Relaxed surfaces of Cu2BeSiTe4 (I-4)

Miller indices refer to the conventional cell with roughly a = 5.8 Å, c = 11.6 Å. A slab's termination, or an adsorbate's site, needn't be the most stable one. Unless it was free, the lattice is the bulk crystal's, which may come from another functional.

A (101) slab (3 Be, 6 Cu, 3 Si and 12 Te atoms), relaxed in r2SCAN+rVV10 with the first 10 atoms held:
24
Lattice="5.864 0 0 -2.932 6.449 0 0 0 29.2577" pbc="T T F"
Te 1.506 5.796 11.682
Cu 2.932 3.783 12.353
Te 1.419 1.809 12.947
Cu 0 6.341 13.659
Te -1.506 4.42 14.377
Si 0 2.45 14.964
Te 4.445 0.44 15.629
Be 2.932 5.008 16.27
Te 1.506 3.13 16.905
Cu 2.932 1.117 17.576
Te 0.924 4.353 7.432
Cu 2.892 5.553 8.125
Cu 2.617 3.014 8.735
Te 1.504 0.681 9.149
Si 0.054 5.117 9.706
Te -1.413 3.134 10.412
Be 0.009 1.215 11.056
Te -1.518 5.581 18.161
Cu 0.069 3.734 18.956
Te 4.424 1.758 19.514
Si 2.933 6.191 20.221
Be 2.549 2.165 20.892
Te 1.477 4.28 21.01
Te 1.424 0.482 22.095

A (100) slab (4 Be, 8 Cu, 4 Si and 16 Te atoms), relaxed in r2SCAN+rVV10:
32
Lattice="5.864 0 0 0 11.4878 0 0 0 25.9082" pbc="T T F"
Te 1.179 9.33 7.097
Te 5.005 7.301 7.307
Be 2.934 8.455 8.628
Si 0.57 5.525 8.729
Cu 0.46 10.963 8.826
Cu 2.176 3.906 8.93
Te 1.39 1.574 9.913
Te 4.255 10.077 9.929
Te 4.473 4.348 9.974
Te 1.626 7.268 10.252
Si 2.869 0.103 11.442
Be 5.771 2.886 11.415
Cu 5.819 8.747 11.462
Cu 3.058 5.701 11.592
Te 4.383 1.543 12.87
Te 1.398 4.299 12.916
Te 4.413 7.287 13.038
Te 1.534 10.043 12.992
Cu 5.738 11.445 14.316
Cu 2.977 3.003 14.446
Si 0.063 5.847 14.466
Be 3.026 8.63 14.493
Te 1.306 1.524 15.656
Te 4.323 10.092 15.934
Te 4.541 4.333 15.979
Te 1.542 7.318 15.995
Cu 0.756 9.65 16.978
Cu 2.472 5.219 17.082
Si 2.362 11.269 17.179
Be 5.862 2.711 17.28
Te 3.791 1.557 18.601
Te 1.753 3.586 18.811

A (101) slab (6 Be, 12 Cu, 6 Si and 24 Te atoms), relaxed in r2SCAN+rVV10 with the first 22 atoms held:
48
Lattice="5.864 0 0 0 12.8979 0 0 0 29.9288" pbc="T T F"
Te 1.506 5.796 11.682
Te 4.438 12.245 11.682
Cu 2.932 3.783 12.353
Cu 0 10.232 12.353
Te 1.419 1.809 12.947
Te 4.351 8.258 12.947
Cu 0 6.341 13.659
Cu 2.932 12.79 13.659
Te 4.358 4.42 14.377
Te 1.426 10.869 14.377
Si 0 2.45 14.964
Si 2.932 8.899 14.964
Te 4.445 0.44 15.629
Te 1.513 6.889 15.629
Be 2.932 5.008 16.27
Be 0 11.457 16.27
Te 1.506 3.13 16.905
Te 4.438 9.579 16.905
Cu 2.932 1.117 17.576
Cu 0 7.566 17.576
Te 4.351 5.592 18.17
Te 1.419 12.041 18.17
Te 1.206 4.568 7.566
Te 4.107 10.893 7.608
Cu 0.515 11.352 8.631
Cu 2.646 3.025 8.827
Cu 5.456 9.149 8.944
Te 1.485 0.716 9.109
Te 4.268 6.966 9.05
Si 0.067 5.139 9.641
Si 2.928 11.585 9.693
Te 4.504 3.139 10.453
Te 1.557 9.537 10.471
Be 0 1.209 11.005
Be 2.982 7.569 10.984
Cu 0.079 3.748 18.935
Cu 3.04 10.14 18.951
Te 4.394 1.801 19.536
Te 1.51 8.171 19.538
Si 2.951 6.148 20.224
Si 5.838 12.672 20.207
Cu 2.209 11.6 20.681
Be 2.562 2.227 20.937
Be 5.479 8.456 20.86
Te 1.438 4.292 21.042
Te 4.545 10.663 21.125
Te 4.328 6.895 22.147
Te 1.394 0.542 22.183

A (110) slab (3 Be, 6 Cu, 3 Si and 12 Te atoms), relaxed in r2SCAN+rVV10 with the first 8 atoms held:
24
Lattice="7.0842 0 0 -2.2302 6.724 0 0 0 24.6926" pbc="T T F"
Cu 0 0 11.338
Te 0.01 2.556 11.276
Si 2.427 3.362 11.338
Te 2.431 5.91 11.399
Be 3.542 0 13.411
Te 3.597 2.441 13.406
Cu -1.115 3.362 13.411
Te -0.988 5.903 13.416
Te 2.422 5.799 6.709
Te -0.233 2.51 7.192
Cu 1.986 3.565 7.738
Si 6.351 0.204 8.139
Cu 4.034 0.017 9.033
Te -0.905 5.931 9.233
Te 3.719 2.609 9.279
Be -1.065 3.507 9.265
Te 2.448 5.847 15.371
Si 7.069 0.023 15.486
Te 0.072 2.569 15.527
Cu 2.603 3.254 15.675
Cu 3.191 0.357 16.954
Be 5.495 3.49 16.983
Te -1.188 5.839 17.559
Te 3.594 2.608 17.92

A (102) slab (5 Be, 10 Cu, 5 Si and 20 Te atoms), relaxed in r2SCAN+rVV10 with the first 8 atoms held:
40
Lattice="5.864 0 0 0 16.417 0 0 0 22.6017" pbc="T T F"
Te 4.351 5.979 11.233
Cu 0 3.934 11.298
Cu 0 8.039 11.298
Te 4.438 10.161 11.303
Be 0 12.143 11.298
Te 4.445 14.13 11.289
Si 0 16.247 11.298
Te 4.358 1.885 11.368
Te 4.487 1.728 6.775
Te 4.338 14.341 6.91
Te 4.106 10.099 7.044
Te 4.178 5.852 7.252
Cu 5.347 12.199 7.702
Be 5.474 16.177 7.72
Cu 5.316 8.027 7.77
Si 5.046 3.678 8.236
Cu 3.256 2.093 9.05
Cu 3.061 14.246 9.116
Te 1.497 3.975 9.24
Te 1.456 8.035 9.243
Si 2.895 10.159 9.217
Te 1.501 16.332 9.203
Be 2.863 6.107 9.255
Te 1.423 12.239 9.292
Te 1.541 8.149 13.35
Te 1.509 3.822 13.377
Si 2.899 5.95 13.353
Te 1.231 12.124 13.353
Te 1.513 16.192 13.38
Be 2.976 1.798 13.465
Cu 3.153 10.36 13.55
Cu 3.157 14.005 13.513
Si 4.783 12.092 14.497
Be 5.493 8.047 14.74
Cu 5.316 16.005 14.821
Cu 5.372 3.819 14.861
Te 4.339 6.062 15.423
Te 4.186 1.74 15.491
Te 4.413 9.918 15.767
Te 4.146 14.052 15.886
